Relaxed structures: P-3m1 La2O2S(0001) on Pnma SrGd2O4(001)

5 cells of La2O2S(0001) on 2 of SrGd2O4(001), with [1-100] along [010]; the film is strained by −0.5% and −1.4% in the plane and +0.9% along its normal. The learned potential PET-MAD placed the film on the substrate, for up to three pairs of terminations. DFT then relaxed up to 6 Å on each side of the interface, with the rest of the substrate held and the rest of the film rigid, and the same atoms of each slab alone.

The interface (32 Gd, 30 La, 94 O, 15 S and 16 Sr atoms), relaxed in r2SCAN+rVV10:
187
Lattice="-6.9009 0 0 -3.4505 -10.0542 0 0 0 57.6" pbc="T T F"
O -6.037 -4.756 7.131
O -2.586 -4.756 7.131
O -7.763 -7.879 7.76
O -4.312 -7.879 7.76
Sr -6.038 -2.558 7.89
Sr -2.587 -2.558 7.89
Gd -7.763 -5.678 8.056
Gd -4.312 -5.678 8.056
Gd -9.488 -9.071 8.256
Gd -6.038 -9.071 8.256
O -4.313 -0.697 8.352
O -0.863 -0.697 8.352
O -7.763 -3.575 9.374
O -4.313 -3.575 9.374
O -6.039 -6.241 9.741
O -2.589 -6.241 9.741
O -9.489 -9.345 10.391
O -6.038 -9.345 10.391
Gd -6.038 -4.276 10.822
Gd -2.588 -4.276 10.822
Gd -4.313 -0.832 10.777
Gd -0.862 -0.832 10.777
Sr -7.764 -7.463 11.157
Sr -4.314 -7.463 11.157
O -6.038 -2.099 11.585
O -2.588 -2.099 11.585
O -7.763 -4.92 12.022
O -4.313 -4.92 12.022
O -7.763 -9.947 12.819
O -4.313 -9.947 12.819
O -6.038 -7.181 13.265
O -2.588 -7.181 13.265
Sr -4.313 -2.513 13.626
Sr -0.863 -2.513 13.626
Gd -9.489 -9.307 14.068
Gd -6.038 -9.307 14.068
Gd -7.763 -5.859 14.09
Gd -4.313 -5.859 14.09
O -6.038 -4.299 14.465
O -2.588 -4.299 14.465
O -6.038 -1.311 15.2
O -2.588 -1.311 15.2
O -7.763 -8.743 15.632
O -4.313 -8.743 15.632
O -7.763 -5.755 16.367
O -4.313 -5.755 16.367
Gd -6.038 -4.195 16.742
Gd -2.588 -4.195 16.742
Gd -4.313 -0.748 16.764
Gd -0.863 -0.748 16.764
Sr -6.038 -7.541 17.206
Sr -2.588 -7.541 17.206
O -7.763 -2.873 17.567
O -4.313 -2.873 17.567
O -6.038 -0.107 18.013
O -2.588 -0.107 18.013
O -6.038 -5.135 18.81
O -2.588 -5.135 18.81
O -7.763 -7.9 19.255
O -4.313 -7.9 19.255
Sr -6.038 -2.514 19.616
Sr -2.588 -2.514 19.616
Gd -9.489 -9.222 20.08
Gd -6.038 -9.222 20.08
Gd -7.763 -5.775 20.058
Gd -4.313 -5.775 20.058
O -4.313 -0.728 20.455
O -0.863 -0.728 20.455
O -7.763 -3.716 21.19
O -4.313 -3.716 21.19
O -6.038 -6.338 21.622
O -2.588 -6.338 21.622
O -9.489 -9.326 22.357
O -6.038 -9.326 22.357
Gd -4.313 -0.832 22.733
Gd -0.863 -0.832 22.733
Gd -6.038 -4.28 22.754
Gd -2.588 -4.28 22.754
Sr -7.763 -7.54 23.197
Sr -4.313 -7.54 23.197
O -6.038 -2.154 23.557
O -2.588 -2.154 23.557
O -7.763 -4.92 24.003
O -4.313 -4.92 24.003
O -7.772 -9.914 24.742
O -4.347 -9.925 24.753
O -2.571 -7.148 25.239
O -6.025 -7.152 25.259
Sr -4.311 -2.535 25.6
Sr -0.87 -2.53 25.625
Gd -9.509 -9.307 25.966
Gd -6.07 -9.308 25.984
Gd -7.729 -5.84 26.084
Gd -4.289 -5.85 26.094
O -6.011 -4.279 26.473
O -2.549 -4.327 26.516
O -6.071 -1.276 27.122
O -2.65 -1.272 27.091
O -7.841 -8.741 27.514
O -4.29 -8.744 27.532
O -4.295 -5.793 28.399
O -7.644 -5.784 28.451
Gd -0.98 -0.733 28.646
Gd -4.411 -0.805 28.686
Gd -2.493 -4.27 28.807
Gd -5.957 -4.114 28.777
Sr -9.417 -7.593 29.004
Sr -6.031 -7.603 28.977
O -7.733 -2.858 29.253
O -4.164 -2.915 29.371
O -6.175 -9.866 29.716
O -6.176 -0.35 30.13
O -2.532 -5.313 31.021
O -8.271 -7.888 31.081
O -6.01 -4.059 31.192
O -5.45 -7.512 31.34
O -2.395 -1.739 31.639
La -7.104 -1.956 31.766
La -6.799 -9.594 31.945
La -7.15 -5.879 31.996
La -3.717 -3.574 31.977
La -3.411 -7.517 32.246
S -4.585 -9.674 33.895
S -4.797 -1.579 33.889
S -4.698 -5.635 34.001
S -8.163 -3.758 33.956
S -8.083 -7.7 34.144
La -9.277 -9.696 35.943
La -5.846 -3.654 35.925
La -2.383 -1.655 35.908
La -5.814 -7.678 35.96
La -2.375 -5.665 35.959
O -6.971 -9.691 36.586
O -3.521 -7.68 36.586
O -6.971 -5.669 36.586
O -3.521 -3.658 36.586
O -6.971 -1.647 36.586
O -9.283 -9.691 38.378
O -5.833 -7.68 38.378
O -2.382 -5.67 38.378
O -5.833 -3.659 38.378
O -2.382 -1.648 38.378
La -6.978 -9.691 39.022
La -3.527 -7.68 39.022
La -6.978 -5.669 39.022
La -3.527 -3.658 39.022
La -6.978 -1.647 39.022
S -4.674 -9.692 40.98
S -8.125 -7.681 40.98
S -4.674 -5.67 40.98
S -8.125 -3.659 40.98
S -4.674 -1.648 40.98
La -9.275 -9.691 42.938
La -5.824 -7.68 42.938
La -2.374 -5.669 42.938
La -5.824 -3.658 42.938
La -2.374 -1.647 42.938
O -6.971 -9.691 43.583
O -3.521 -7.68 43.583
O -6.971 -5.669 43.583
O -3.521 -3.658 43.583
O -6.971 -1.647 43.583
O -9.283 -9.691 45.375
O -5.833 -7.68 45.375
O -2.382 -5.67 45.375
O -5.833 -3.659 45.375
O -2.382 -1.648 45.375
La -6.981 -9.693 46.015
La -3.531 -7.682 46.015
La -6.981 -5.671 46.015
La -3.531 -3.66 46.015
La -6.981 -1.649 46.015
S -4.676 -9.69 47.985
S -8.126 -7.679 47.985
S -4.676 -5.668 47.985
S -8.126 -3.658 47.985
S -4.676 -1.647 47.985
La -9.278 -9.691 49.964
La -5.828 -7.68 49.964
La -2.377 -5.67 49.964
La -5.828 -3.659 49.964
La -2.377 -1.648 49.964
O -6.975 -9.692 50.548
O -3.525 -7.681 50.548
O -6.975 -5.67 50.548
O -3.525 -3.659 50.548
O -6.975 -1.648 50.548

The strained slab of P-3m1 La2O2S(0001) alone (30 La, 30 O and 15 S atoms), relaxed in r2SCAN+rVV10:
75
Lattice="-6.9009 0 0 -3.4505 -10.0542 0 0 0 33.6" pbc="T T F"
O -9.285 -9.686 7.255
O -5.834 -7.675 7.255
O -2.384 -5.663 7.255
O -5.834 -3.654 7.255
O -2.383 -1.642 7.255
La -6.983 -9.685 7.842
La -3.532 -7.674 7.841
La -6.983 -5.663 7.841
La -3.532 -3.653 7.842
La -6.983 -1.641 7.841
S -4.681 -9.684 9.801
S -8.131 -7.673 9.801
S -4.681 -5.663 9.801
S -8.131 -3.652 9.801
S -4.681 -1.641 9.801
La -9.28 -9.683 11.759
La -5.83 -7.673 11.759
La -2.379 -5.662 11.759
La -5.83 -3.651 11.759
La -2.379 -1.64 11.759
O -6.972 -9.683 12.408
O -3.522 -7.672 12.408
O -6.972 -5.661 12.408
O -3.522 -3.65 12.408
O -6.972 -1.639 12.408
O -9.284 -9.683 14.2
O -5.834 -7.673 14.2
O -2.383 -5.662 14.2
O -5.834 -3.651 14.2
O -2.383 -1.64 14.2
La -6.979 -9.683 14.844
La -3.528 -7.672 14.844
La -6.979 -5.661 14.844
La -3.528 -3.65 14.844
La -6.979 -1.639 14.844
S -4.675 -9.684 16.802
S -8.126 -7.673 16.802
S -4.675 -5.662 16.802
S -8.126 -3.651 16.802
S -4.675 -1.64 16.802
La -9.276 -9.683 18.76
La -5.825 -7.672 18.76
La -2.375 -5.661 18.76
La -5.825 -3.65 18.76
La -2.375 -1.639 18.76
O -6.972 -9.683 19.404
O -3.522 -7.672 19.404
O -6.972 -5.661 19.404
O -3.522 -3.65 19.404
O -6.972 -1.639 19.404
O -9.284 -9.683 21.196
O -5.834 -7.673 21.196
O -2.383 -5.662 21.196
O -5.834 -3.651 21.196
O -2.383 -1.64 21.196
La -6.982 -9.685 21.837
La -3.532 -7.674 21.837
La -6.983 -5.663 21.837
La -3.532 -3.652 21.837
La -6.983 -1.642 21.837
S -4.677 -9.682 23.807
S -8.127 -7.671 23.807
S -4.677 -5.66 23.807
S -8.127 -3.65 23.807
S -4.677 -1.639 23.807
La -9.279 -9.683 25.785
La -5.829 -7.673 25.785
La -2.378 -5.662 25.785
La -5.829 -3.651 25.785
La -2.378 -1.64 25.785
O -6.976 -9.684 26.37
O -3.526 -7.673 26.37
O -6.976 -5.662 26.37
O -3.526 -3.651 26.37
O -6.976 -1.64 26.37
